Relaxed structures: Pm-3m ScAl3(100) on P4/mmm TiAlN2(001) [rock salt (100)]

1 cell of ScAl3(100) on 2 of TiAlN2(001), with [001] along [110]; the film is strained by +1.3% and +1.3% in the plane and −0.7% along its normal. The learned potential PET-MAD placed the film on the substrate, for up to three pairs of terminations. DFT then relaxed up to 6 Å on each side of the interface, with the rest of the substrate held and the rest of the film rigid, and the same atoms of each slab alone.

The interface (15 Al, 12 N, 3 Sc and 6 Ti atoms), relaxed in r2SCAN+rVV10:
36
Lattice="2.9234 2.9234 0 -2.9234 2.9234 0 0 0 36" pbc="T T F"
N 1.457 1.462 6.532
N 1.457 4.386 6.532
Al 0 0.002 6.619
Al 0 2.926 6.619
Ti -1.462 1.462 8.69
Ti 1.461 1.462 8.69
N -0.001 2.923 8.696
N 2.923 2.923 8.696
Al 0 0 10.774
N -1.462 1.462 10.774
N 1.462 1.462 10.774
Al 0 2.923 10.774
N 0 0 12.85
Ti -1.462 1.462 12.893
Ti 1.462 1.462 12.893
N 0 2.923 12.855
N -1.461 1.461 14.96
N 1.461 1.462 14.96
Al 0 2.924 15.01
Al 0 0 15.066
N 0 2.923 16.914
N 0 0 17.073
Ti -1.461 1.462 17.213
Ti 1.462 1.461 17.213
Al 0.001 2.923 19.219
Sc -2.923 2.923 19.465
Al -1.46 1.461 21.506
Al -1.46 4.384 21.506
Al 0.001 2.922 23.522
Sc -2.922 2.922 23.551
Al -1.46 1.46 25.598
Al 1.463 1.462 25.597
Sc -0.002 5.844 27.61
Al 0 2.922 27.67
Al -1.46 1.463 29.687
Al 1.461 1.461 29.683

The strained slab of Pm-3m ScAl3(100) alone (9 Al and 3 Sc atoms), relaxed in r2SCAN+rVV10:
12
Lattice="2.9234 2.9234 0 -2.9234 2.9234 0 0 0 24" pbc="T T F"
Sc -2.913 2.919 6.911
Al 0.01 2.919 7.008
Al -1.451 1.457 8.933
Al -1.451 4.381 8.933
Sc -2.912 2.919 10.967
Al 0.011 2.919 10.978
Al -1.45 1.456 13.003
Al -1.451 4.382 13.002
Sc -2.915 2.917 15.014
Al 0.01 2.918 15.075
Al -1.45 1.459 17.091
Al -1.452 4.38 17.087

The interface (15 Al, 12 N, 3 Sc and 6 Ti atoms), relaxed in r2SCAN+rVV10:
36
Lattice="2.9234 2.9234 0 -2.9234 2.9234 0 0 0 35.84" pbc="T T F"
N 1.457 1.462 6.604
N 1.457 4.386 6.604
Al 0 0.002 6.691
Al 0 2.926 6.691
Ti -1.462 1.462 8.763
Ti 1.461 1.462 8.763
N -0.001 2.923 8.769
N 2.923 2.923 8.769
Al 0 0 10.847
N -1.462 1.462 10.847
N 1.462 1.462 10.847
Al 0 2.923 10.847
N 0 0 12.932
N 0 2.923 12.932
Ti -1.461 1.462 12.967
Ti 1.462 1.462 12.972
N -1.461 1.461 15.045
N 1.462 1.462 15.034
Al -2.923 2.923 15.104
Al 0 2.923 15.104
N -2.923 2.923 17.044
N 0.001 2.923 17.044
Ti -1.461 4.385 17.229
Ti -1.461 1.462 17.364
Al -2.923 2.923 19.169
Al 0.001 2.924 19.169
Sc -1.461 1.462 21.2
Al -1.461 4.385 21.277
Al 0.001 0 23.285
Al 0.001 2.923 23.285
Sc -1.462 1.462 25.316
Al -1.46 4.385 25.328
Al 0.002 0.005 27.379
Al 0 2.928 27.378
Sc -1.464 1.465 29.37
Al 1.461 1.466 29.391

The strained slab of Pm-3m ScAl3(100) alone (9 Al and 3 Sc atoms), relaxed in r2SCAN+rVV10:
12
Lattice="2.9234 2.9234 0 -2.9234 2.9234 0 0 0 24" pbc="T T F"
Al -2.915 2.92 6.896
Al 0.008 2.919 6.896
Al -1.453 4.381 8.896
Sc -1.454 1.458 8.961
Al -2.915 2.919 11
Al 0.008 2.919 11
Sc -1.454 1.457 13.018
Al -1.452 4.381 13.03
Al -2.914 2.923 15.081
Al 0.007 2.923 15.08
Sc -1.457 1.46 17.072
Al -1.455 4.385 17.093

The interface (15 Al, 12 N, 3 Sc and 6 Ti atoms), relaxed in r2SCAN+rVV10:
36
Lattice="2.9234 2.9234 0 -2.9234 2.9234 0 0 0 35.84" pbc="T T F"
N -0.005 2.923 6.533
N 2.918 2.923 6.533
Ti 1.457 1.46 6.583
Ti 1.457 4.384 6.583
Al 0 0 8.59
N 1.46 1.462 8.591
Al 0 2.924 8.59
N 1.46 4.385 8.591
N 0 0 10.67
Ti -1.462 1.462 10.67
Ti 1.462 1.462 10.67
N 0 2.923 10.67
Al 0 0 12.804
N -1.461 1.462 12.758
N 1.462 1.462 12.768
Al 0 2.923 12.804
N 0 0 14.836
N 0 2.923 14.836
Ti -1.461 1.462 14.926
Ti 1.462 1.462 14.93
N -1.461 1.462 16.902
N -1.461 4.385 16.98
Al 0 0 17.11
Al 0.001 2.923 17.11
Al -1.461 1.461 19.198
Sc -1.461 4.384 19.334
Al -2.922 2.922 21.366
Al 0.001 2.922 21.366
Al -1.461 1.461 23.392
Sc -1.46 4.384 23.409
Al 0.001 0 25.452
Al 0.002 2.921 25.453
Sc -1.464 4.382 27.465
Al 1.462 4.384 27.525
Al 0.001 2.925 29.542
Al 2.923 2.923 29.538
